Relaxed structures: Li(110) on NbC(001) (rock salt structure)

The metal film is strained to fit the substrate, and the learned potential PET-MAD placed it. DFT then relaxed the substrate's upper half and the film's two nearest planes, with the rest of the film rigid.

The interface (40 C, 48 Li and 40 Nb atoms), relaxed in r2SCAN+rVV10:
128
Lattice="-6.3291 6.3291 0 -9.4936 -6.3291 0 0 0 27.4067" pbc="T T F"
C -9.494 -3.166 5.5
C -6.33 -3.166 5.5
C -12.659 -0.001 5.5
C -9.494 -0.001 5.5
C -6.33 -0.001 5.5
C -3.165 -0.001 5.5
C -0.001 -0.001 5.5
C -9.494 3.163 5.5
C -6.33 3.163 5.5
C -3.165 3.163 5.5
Nb -7.912 -4.747 5.676
Nb -11.076 -1.583 5.676
Nb -7.912 -1.583 5.676
Nb -4.747 -1.583 5.676
Nb -11.076 1.582 5.676
Nb -7.912 1.582 5.676
Nb -4.747 1.582 5.676
Nb -1.583 1.582 5.676
Nb -7.912 4.746 5.676
Nb -4.747 4.746 5.676
C -7.911 -4.747 7.774
Nb -9.494 -3.164 7.774
Nb -6.329 -3.164 7.774
C -11.076 -1.582 7.774
C -7.911 -1.582 7.774
C -4.747 -1.582 7.774
Nb -12.658 0 7.774
Nb -9.494 0 7.774
Nb -6.329 0 7.774
Nb -3.164 0 7.774
Nb 0 0 7.774
C -11.076 1.582 7.774
C -7.911 1.582 7.774
C -4.747 1.582 7.774
C -1.582 1.582 7.774
Nb -9.494 3.164 7.774
Nb -6.329 3.164 7.774
Nb -3.164 3.164 7.774
C -7.911 4.747 7.774
C -4.747 4.747 7.774
Nb -14.241 -1.576 9.946
Nb -7.917 -1.582 9.947
Nb -4.744 -1.588 9.944
Nb -4.743 1.581 9.948
Nb -7.909 -4.75 9.964
C -12.657 -3.159 10.041
C -9.495 -3.167 10.046
C -6.332 -3.165 10.047
Nb -11.07 -1.581 9.964
C -12.655 0.002 10.05
C -9.49 0.005 10.044
C -6.326 -0.003 10.037
C -3.163 -0.003 10.04
C -0.002 0 10.045
Nb -11.074 1.578 9.961
Nb -7.915 1.585 9.963
Nb -1.579 1.581 9.962
C -9.491 3.164 10.041
C -6.324 3.161 10.042
Nb -7.906 4.75 9.959
Nb -9.497 -3.155 12.121
Nb -6.333 -3.147 12.119
Nb -12.66 0.003 12.125
Nb -9.473 0.001 12.12
Nb -6.315 -0.008 12.107
Nb -3.182 -0.001 12.11
Nb -6.316 3.144 12.113
Nb -9.491 3.179 12.11
Nb -3.179 3.171 12.112
Nb -6.325 6.31 12.119
C -14.237 -1.581 12.247
C -7.913 -1.587 12.249
C -4.746 -1.575 12.245
C -4.748 1.583 12.246
C -7.902 -4.747 12.318
C -11.075 -1.587 12.302
C -7.912 1.579 12.312
C -7.911 4.75 12.31
C -11.075 1.588 12.417
C -1.581 1.58 12.426
Li -7.985 -1.656 14.342
Li -4.757 -1.567 14.349
Li -14.205 -1.535 14.338
Li -4.577 1.608 14.331
Li -8.523 -4.777 14.363
Li -11.03 -1.067 14.362
Li -1.663 0.346 14.434
Li -7.423 1.339 14.384
Li -9.95 1.685 14.435
Li -7.882 4.19 14.368
Li -11.19 -3.588 14.465
Li -12.349 1.684 14.513
Li -3.957 3.333 16.848
Li -6.169 5.603 16.815
Li -9.978 -2.538 16.907
Li -6.591 -2.056 16.866
Li -3.147 -1.342 16.863
Li -12.19 -0.288 16.886
Li -8.816 0.14 16.86
Li -5.411 0.583 16.91
Li -7.349 2.86 16.951
Li -7.929 -4.559 17.076
Li -1.944 1.266 17.108
Li -10.769 2.384 17.067
Li -9.66 -4.843 19.39
Li -11.77 -2.733 19.39
Li -8.341 -2.206 19.39
Li -4.913 -1.678 19.39
Li -13.879 -0.624 19.39
Li -10.451 -0.096 19.39
Li -7.023 0.431 19.39
Li -3.595 0.959 19.39
Li -12.561 2.013 19.39
Li -9.133 2.541 19.39
Li -5.704 3.068 19.39
Li -7.814 5.178 19.39
Li -7.946 -4.579 21.847
Li -10.056 -2.47 21.847
Li -6.627 -1.942 21.847
Li -3.199 -1.415 21.847
Li -12.165 -0.36 21.847
Li -8.737 0.168 21.847
Li -5.309 0.695 21.847
Li -1.881 1.222 21.847
Li -10.847 2.277 21.847
Li -7.418 2.805 21.847
Li -3.99 3.332 21.847
Li -6.1 5.442 21.847

The strained film alone (48 Li atoms), relaxed in r2SCAN+rVV10:
48
Lattice="-6.3291 6.3291 0 -9.4936 -6.3291 0 0 0 27.4067" pbc="T T F"
Li -2.661 -0.042 14.437
Li -4.756 2.044 14.448
Li -6.915 4.097 14.433
Li -9.338 -5.306 14.52
Li -13.569 -1.118 14.539
Li -11.445 -3.231 14.561
Li -8.353 -2.342 14.585
Li -5.183 -1.565 14.55
Li -10.47 -0.256 14.586
Li -7.301 0.592 14.57
Li -12.571 1.861 14.608
Li -9.452 2.649 14.577
Li -3.007 -1.594 16.879
Li -5.125 0.5 16.882
Li -1.879 1.212 16.934
Li -7.229 2.609 16.889
Li -3.985 3.315 16.931
Li -6.104 5.42 16.9
Li -7.99 -4.577 16.967
Li -10.082 -2.452 16.979
Li -6.717 -1.925 16.962
Li -12.194 -0.342 16.961
Li -8.83 0.19 16.968
Li -10.928 2.311 16.982
Li -9.66 -4.843 19.39
Li -11.77 -2.733 19.39
Li -8.341 -2.206 19.39
Li -4.913 -1.678 19.39
Li -13.879 -0.624 19.39
Li -10.451 -0.096 19.39
Li -7.023 0.431 19.39
Li -3.595 0.959 19.39
Li -12.561 2.013 19.39
Li -9.133 2.541 19.39
Li -5.704 3.068 19.39
Li -7.814 5.178 19.39
Li -7.946 -4.579 21.847
Li -10.056 -2.47 21.847
Li -6.627 -1.942 21.847
Li -3.199 -1.415 21.847
Li -12.165 -0.36 21.847
Li -8.737 0.168 21.847
Li -5.309 0.695 21.847
Li -1.881 1.222 21.847
Li -10.847 2.277 21.847
Li -7.418 2.805 21.847
Li -3.99 3.332 21.847
Li -6.1 5.442 21.847

The substrate's slab alone (40 C and 40 Nb atoms), relaxed in r2SCAN+rVV10:
80
Lattice="-6.3291 6.3291 0 -9.4936 -6.3291 0 0 0 27.4067" pbc="T T F"
C -9.494 -3.166 5.5
C -6.33 -3.166 5.5
C -12.659 -0.001 5.5
C -9.494 -0.001 5.5
C -6.33 -0.001 5.5
C -3.165 -0.001 5.5
C -0.001 -0.001 5.5
C -9.494 3.163 5.5
C -6.33 3.163 5.5
C -3.165 3.163 5.5
Nb -7.912 -4.747 5.676
Nb -11.076 -1.583 5.676
Nb -7.912 -1.583 5.676
Nb -4.747 -1.583 5.676
Nb -11.076 1.582 5.676
Nb -7.912 1.582 5.676
Nb -4.747 1.582 5.676
Nb -1.583 1.582 5.676
Nb -7.912 4.746 5.676
Nb -4.747 4.746 5.676
C -7.911 -4.747 7.774
Nb -9.494 -3.164 7.774
Nb -6.329 -3.164 7.774
C -11.076 -1.582 7.774
C -7.911 -1.582 7.774
C -4.747 -1.582 7.774
Nb -12.658 0 7.774
Nb -9.494 0 7.774
Nb -6.329 0 7.774
Nb -3.164 0 7.774
Nb 0 0 7.774
C -11.076 1.582 7.774
C -7.911 1.582 7.774
C -4.747 1.582 7.774
C -1.582 1.582 7.774
Nb -9.494 3.164 7.774
Nb -6.329 3.164 7.774
Nb -3.164 3.164 7.774
C -7.911 4.747 7.774
C -4.747 4.747 7.774
Nb -7.913 -4.748 9.935
Nb -11.077 -1.584 9.935
Nb -7.913 -1.584 9.935
Nb -4.748 -1.584 9.935
Nb -11.077 1.581 9.935
Nb -7.913 1.581 9.935
Nb -4.748 1.581 9.935
Nb -1.583 1.581 9.935
Nb -7.913 4.745 9.935
Nb -4.748 4.745 9.935
C -9.495 -3.166 10.054
C -6.33 -3.166 10.054
C -12.659 -0.001 10.054
C -9.495 -0.001 10.054
C -6.33 -0.001 10.054
C -3.166 -0.001 10.054
C -0.001 -0.001 10.054
C -9.495 3.163 10.054
C -6.33 3.163 10.054
C -3.166 3.163 10.054
Nb -9.495 -3.166 12.102
Nb -6.33 -3.166 12.102
Nb -12.659 -0.001 12.102
Nb -9.495 -0.001 12.102
Nb -6.33 -0.001 12.102
Nb -3.166 -0.001 12.102
Nb -0.001 -0.001 12.102
Nb -9.495 3.163 12.102
Nb -6.33 3.163 12.102
Nb -3.166 3.163 12.102
C -7.913 -4.748 12.268
C -11.077 -1.584 12.268
C -7.913 -1.584 12.268
C -4.748 -1.584 12.268
C -11.077 1.581 12.268
C -7.913 1.581 12.268
C -4.748 1.581 12.268
C -1.584 1.581 12.268
C -7.913 4.745 12.268
C -4.748 4.745 12.268

The strained film alone (48 Li atoms), relaxed in r2SCAN+rVV10:
48
Lattice="-6.3291 6.3291 0 -9.4936 -6.3291 0 0 0 27.4067" pbc="T T F"
Li -9.418 -5.08 14.633
Li -11.528 -2.97 14.633
Li -8.1 -2.443 14.633
Li -4.672 -1.915 14.633
Li -13.638 -0.861 14.633
Li -10.21 -0.333 14.633
Li -6.781 0.194 14.633
Li -3.353 0.722 14.633
Li -12.319 1.777 14.633
Li -8.891 2.304 14.633
Li -5.463 2.831 14.633
Li -7.573 4.941 14.633
Li -7.702 -4.825 17.022
Li -9.812 -2.716 17.022
Li -6.384 -2.188 17.022
Li -2.956 -1.661 17.022
Li -11.922 -0.606 17.022
Li -8.494 -0.079 17.022
Li -5.065 0.449 17.022
Li -1.637 0.976 17.022
Li -10.603 2.031 17.022
Li -7.175 2.559 17.022
Li -3.747 3.086 17.022
Li -5.856 5.196 17.022
Li -9.417 -5.084 19.472
Li -11.527 -2.974 19.472
Li -8.098 -2.447 19.472
Li -4.67 -1.919 19.472
Li -13.636 -0.865 19.472
Li -10.208 -0.337 19.472
Li -6.78 0.19 19.472
Li -3.352 0.718 19.472
Li -12.318 1.772 19.472
Li -8.889 2.3 19.472
Li -5.461 2.827 19.472
Li -7.571 4.937 19.472
Li -7.703 -4.82 21.929
Li -9.812 -2.711 21.929
Li -6.384 -2.183 21.929
Li -2.956 -1.656 21.929
Li -11.922 -0.601 21.929
Li -8.494 -0.074 21.929
Li -5.066 0.454 21.929
Li -1.637 0.981 21.929
Li -10.604 2.036 21.929
Li -7.175 2.564 21.929
Li -3.747 3.091 21.929
Li -5.857 5.201 21.929
